Relaxed point defects in Nb3AlC2 (P63/mmc)

Each is one defect in a periodic cell, named by the atoms that it adds and removes. Nearby atoms may have rearranged, and its site needn't be the most stable one. Unless it was free, the lattice is the bulk crystal's, which may come from another functional.

Cu in place of one Al atom (Al17C36CuNb54), relaxed in PBEsol:
108
Lattice="-9.286 0 0 4.643 -8.0419 0 0 0 19.0891" pbc="T T T"
Nb -3.096 -5.361 0.007
Nb 0 -5.361 0.004
Nb 3.096 -5.361 0.007
Nb -4.643 -2.681 0.017
Nb -1.548 -2.681 0.007
Nb 1.548 -2.681 0.007
Nb -6.19 -0.001 0.007
Nb -3.096 -0.001 0.007
Nb 0 0 0.002
C 0 -7.151 1.322
C -3.092 -7.146 1.319
C 3.092 -7.146 1.319
C -4.643 -4.472 1.336
C -1.55 -4.467 1.322
C 1.55 -4.467 1.322
C -6.194 -1.785 1.336
C -3.092 -1.785 1.336
C 0 -1.791 1.319
Nb -4.643 -6.264 2.528
Nb -1.547 -6.254 2.536
Nb 1.547 -6.254 2.536
Nb 0 -3.576 2.536
Nb -7.746 -0.889 2.528
Nb -1.54 -0.889 2.528
Nb -6.194 -3.576 2.55
Nb -3.092 -3.576 2.55
Nb -4.643 -0.89 2.55
Al -1.63 -8.041 4.772
Al 1.63 -8.041 4.772
Al -3.136 -5.433 4.772
Al 0 -5.361 4.772
Al 3.136 -5.433 4.772
Al -4.643 -2.681 4.772
Al -1.506 -2.61 4.772
Al 1.506 -2.61 4.772
Cu 0 0 4.772
Nb -4.643 -6.264 7.017
Nb -1.547 -6.254 7.009
Nb 1.547 -6.254 7.009
Nb -6.194 -3.576 6.994
Nb -3.092 -3.576 6.994
Nb 0 -3.576 7.009
Nb -7.746 -0.889 7.017
Nb -4.643 -0.89 6.994
Nb -1.54 -0.889 7.017
C 0 -7.151 8.222
C -3.092 -7.146 8.225
C 3.092 -7.146 8.225
C -4.643 -4.472 8.209
C -1.55 -4.467 8.222
C 1.55 -4.467 8.222
C -6.194 -1.785 8.209
C -3.092 -1.785 8.209
C 0 -1.791 8.225
Nb -3.096 -5.361 9.538
Nb 0 -5.361 9.54
Nb 3.096 -5.361 9.538
Nb -4.643 -2.681 9.528
Nb -1.548 -2.681 9.538
Nb 1.548 -2.681 9.538
Nb -6.19 -0.001 9.538
Nb -3.096 -0.001 9.538
Nb 0 0 9.543
C -4.643 -6.254 10.861
C -1.547 -6.255 10.86
C 1.547 -6.255 10.86
C -6.188 -3.573 10.857
C -3.098 -3.573 10.857
C 0 -3.575 10.86
C -7.738 -0.894 10.861
C -4.643 -0.897 10.857
C -1.548 -0.894 10.861
Nb -3.095 -7.148 12.084
Nb 0 -7.149 12.082
Nb 3.095 -7.148 12.084
Nb -4.643 -4.467 12.081
Nb -1.548 -4.467 12.082
Nb 1.548 -4.467 12.082
Nb -6.19 -1.788 12.081
Nb -3.096 -1.788 12.081
Nb 0 -1.787 12.084
Al -6.191 -5.359 14.317
Al -3.095 -5.359 14.317
Al 0 -5.361 14.317
Al -7.737 -2.682 14.317
Al -4.643 -2.681 14.317
Al -1.549 -2.682 14.317
Al -6.189 -0.001 14.317
Al -3.097 -0.001 14.317
Al 0 0 14.317
Nb -3.095 -7.148 16.55
Nb 3.095 -7.148 16.55
Nb 0 -1.787 16.55
Nb 0 -7.149 16.552
Nb -4.643 -4.467 16.553
Nb -1.548 -4.467 16.552
Nb 1.548 -4.467 16.552
Nb -6.19 -1.788 16.553
Nb -3.096 -1.788 16.553
C -4.643 -6.254 17.773
C -1.547 -6.255 17.774
C 1.547 -6.255 17.774
C -6.188 -3.573 17.776
C -3.098 -3.573 17.776
C 0 -3.575 17.774
C -7.738 -0.894 17.773
C -4.643 -0.897 17.776
C -1.548 -0.894 17.773
